Relaxed point defects in Ba4CuZn3Si19 (R3c)

Each is one defect in a periodic cell, named by the atoms that it adds and removes. Nearby atoms may have rearranged, and its site needn't be the most stable one. Unless it was free, the lattice is the bulk crystal's, which may come from another functional.

One Ba vacancy (Ba7Cu2Si38Zn6), relaxed in r2SCAN:
53
Lattice="-7.3519 4.2446 5.9988 -7.3519 -4.2446 -5.9988 0 -8.4892 5.9988" pbc="T T T"
Si -6.509 -6.3 -3.423
Si -9.554 -3.947 -3.423
Si -5.993 -2.487 -3.423
Cu -7.352 -4.245 -2.748
Si -6.525 -9.622 -1.127
Si -12.422 -2.272 -1.127
Si -3.109 -0.84 -1.127
Si -7.352 -4.245 -0.462
Si -5.946 -6.025 0.414
Si -9.597 -4.573 0.414
Si -6.514 -2.137 0.414
Si -7.347 -9.667 1.104
Si -12.05 -1.538 1.104
Si -2.658 -1.529 1.104
Si -9.593 -10.443 1.177
Si -0.863 -3.086 1.177
Si -11.6 0.796 1.177
Si -11.025 -8.509 1.513
Si -1.822 -5.293 1.513
Si -9.209 1.068 1.513
Zn -7.346 -7.398 1.889
Si -9.649 -6.54 1.874
Si -4.215 -5.086 1.874
Zn -10.086 -2.673 1.889
Zn -4.624 -2.662 1.889
Si -8.192 -1.108 1.874
Ba -7.352 -4.245 2.984
Si -10.09 -5.833 4.132
Si -4.607 -5.821 4.132
Si -7.359 -1.079 4.132
Si -6.468 -7.344 4.181
Si -10.478 -3.461 4.181
Si -5.11 -1.929 4.181
Si -5.498 -9.552 4.491
Ba -9.177 -9.548 4.484
Si -12.876 -3.197 4.491
Ba -1.847 -3.173 4.484
Ba -11.032 -0.013 4.484
Si -3.682 0.015 4.491
Zn -12.062 -6.966 4.923
Zn -2.64 -6.963 4.923
Zn -7.354 1.195 4.923
Si -8.213 -6.305 5.587
Si -5.137 -3.96 5.587
Si -8.706 -2.469 5.587
Cu -7.352 -4.245 6.3
Ba -5.507 -7.396 7.499
Ba -11.004 -4.266 7.499
Ba -5.545 -1.071 7.499
Si -7.352 -4.245 8.607
Si -8.748 -6.012 9.431
Si -5.123 -4.57 9.431
Si -8.184 -2.152 9.431

One Cu vacancy (Ba8CuSi38Zn6), relaxed in r2SCAN:
53
Lattice="-7.3519 4.2446 5.9988 -7.3519 -4.2446 -5.9988 0 -8.4892 5.9988" pbc="T T T"
Ba -7.352 -4.245 -5.824
Si -6.53 -9.621 -1.092
Si -12.419 -2.268 -1.092
Si -3.107 -0.845 -1.092
Si -7.352 -4.245 -0.613
Si -5.955 -5.993 0.387
Si -9.565 -4.58 0.387
Si -6.536 -2.16 0.387
Si -9.611 -10.431 1.219
Si -7.336 -9.574 1.166
Si -0.865 -3.108 1.219
Si -11.975 -1.593 1.166
Si -2.744 -1.566 1.166
Si -11.58 0.805 1.219
Si -11.028 -8.489 1.527
Si -1.838 -5.306 1.527
Si -9.189 1.061 1.527
Zn -7.35 -7.334 1.898
Si -9.65 -6.526 1.882
Si -4.227 -5.094 1.882
Zn -10.028 -2.701 1.898
Zn -4.677 -2.698 1.898
Si -8.178 -1.113 1.882
Si -5.842 -10.779 2.544
Si -13.766 -2.285 2.544
Si -2.448 0.331 2.544
Ba -7.352 -4.245 3.004
Si -10.081 -5.824 4.141
Si -4.619 -5.818 4.141
Si -7.355 -1.091 4.141
Si -6.483 -7.324 4.18
Si -10.453 -3.458 4.18
Si -5.12 -1.952 4.18
Ba -9.159 -9.524 4.495
Si -5.486 -9.516 4.519
Si -12.85 -3.225 4.519
Ba -1.877 -3.17 4.495
Ba -11.02 -0.04 4.495
Si -3.72 0.007 4.519
Zn -12.011 -6.937 4.936
Zn -2.691 -6.934 4.936
Zn -7.354 1.137 4.936
Si -8.221 -6.288 5.597
Si -5.147 -3.975 5.597
Si -8.687 -2.47 5.597
Cu -7.352 -4.245 6.32
Ba -5.618 -7.332 7.502
Ba -10.892 -4.203 7.502
Ba -5.545 -1.2 7.502
Si -7.352 -4.245 8.605
Si -8.747 -6.017 9.455
Si -5.119 -4.567 9.455
Si -8.189 -2.15 9.455

One Zn vacancy (Ba8Cu2Si38Zn5), relaxed in r2SCAN:
53
Lattice="-7.3519 4.2446 5.9988 -7.3519 -4.2446 -5.9988 0 -8.4892 5.9988" pbc="T T T"
Si -6.516 -6.343 -3.429
Si -9.552 -3.983 -3.448
Si -6.012 -2.507 -3.422
Cu -7.352 -4.282 -2.726
Si -11 -4.256 -1.513
Si -5.518 -1.078 -1.506
Ba -9.194 -7.443 -1.42
Si -3.124 -0.88 -1.167
Si -6.517 -9.627 -1.129
Si -12.256 -2.269 -1.144
Si -7.35 -4.25 -0.446
Si -5.958 -6.03 0.41
Si -9.581 -4.568 0.434
Si -6.521 -2.142 0.426
Si -7.35 -9.631 1.113
Si -11.977 -1.601 1.106
Si -2.719 -1.605 1.115
Si -9.595 -10.454 1.164
Si -11.605 0.765 1.175
Si -0.92 -3.14 1.281
Ba -3.759 -8.502 1.446
Si -1.85 -5.321 1.53
Zn -7.349 -7.387 1.891
Si -9.647 -6.548 1.874
Si -4.242 -5.084 1.879
Zn -10.033 -2.679 1.916
Zn -4.671 -2.675 1.919
Si -8.162 -1.08 1.917
Ba -7.354 -4.249 2.988
Si -10.081 -5.831 4.119
Si -4.625 -5.823 4.128
Si -6.467 -7.351 4.171
Si -10.473 -3.461 4.183
Si -5.147 -1.9 4.205
Si -7.366 -0.888 4.215
Ba -9.078 -9.558 4.435
Si -12.862 -3.203 4.489
Ba -11.022 -0.017 4.507
Zn -12.009 -6.963 4.891
Zn -2.697 -6.963 4.893
Si -8.205 -6.289 5.564
Si -5.141 -3.957 5.579
Si -8.708 -2.431 5.57
Ba -7.353 4.09 5.931
Cu -7.356 -4.217 6.262
Si -9.215 -7.43 7.469
Ba -5.544 -7.388 7.508
Si -3.671 -4.269 7.488
Ba -5.535 -1.045 7.472
Si -7.359 -4.262 8.539
Si -8.828 -5.972 9.313
Si -5.096 -4.61 9.415
Si -8.178 -2.17 9.428

One Si vacancy (Ba8Cu2Si37Zn6), relaxed in r2SCAN:
53
Lattice="-7.3519 4.2446 5.9988 -7.3519 -4.2446 -5.9988 0 -8.4892 5.9988" pbc="T T T"
Si -6.495 -6.305 -3.389
Si -9.57 -3.957 -3.381
Si -5.987 -2.522 -3.389
Cu -7.363 -4.256 -2.705
Ba -9.199 -7.279 -1.577
Si -5.533 -1.082 -1.466
Si -11.051 -4.258 -1.414
Si -6.598 -9.599 -1.134
Si -3.161 -0.889 -1.076
Si -12.366 -2.31 -1.044
Si -7.356 -4.221 -0.434
Si -5.959 -6.01 0.409
Si -6.532 -2.123 0.438
Si -9.57 -4.544 0.467
Si -7.326 -9.64 1.147
Si -9.561 -10.451 1.157
Si -10.829 -8.439 1.235
Si -0.86 -3.075 1.16
Si -11.979 -1.619 1.181
Si -2.71 -1.56 1.163
Si -11.579 0.751 1.209
Si -1.836 -5.26 1.502
Si -9.191 1.053 1.5
Ba -3.834 -8.438 1.664
Si -9.593 -6.533 1.834
Si -4.229 -5.072 1.847
Zn -7.321 -7.391 1.903
Zn -4.661 -2.668 1.894
Si -8.181 -1.104 1.89
Zn -10.039 -2.691 1.981
Ba -7.333 -4.255 2.987
Si -0.969 -6.334 3.455
Si -10.002 -5.873 4.102
Si -4.636 -5.855 4.083
Si -7.354 -1.103 4.134
Si -6.47 -7.38 4.199
Si -5.116 -1.928 4.168
Si -10.451 -3.527 4.269
Ba -9.275 -9.504 4.452
Si -12.864 -3.211 4.517
Ba -11.023 -0.071 4.468
Zn -2.757 -6.978 4.938
Zn -7.329 1.138 4.883
Zn -11.973 -6.726 5.041
Si -5.057 -3.967 5.505
Si -8.165 -6.32 5.585
Si -8.646 -2.523 5.662
Cu -7.241 -4.278 6.278
Ba -5.521 -1.095 7.481
Ba -5.552 -7.056 7.715
Si -7.729 -4.143 8.419
Si -8.818 -5.994 9.409
Ba -7.295 -4.28 11.919
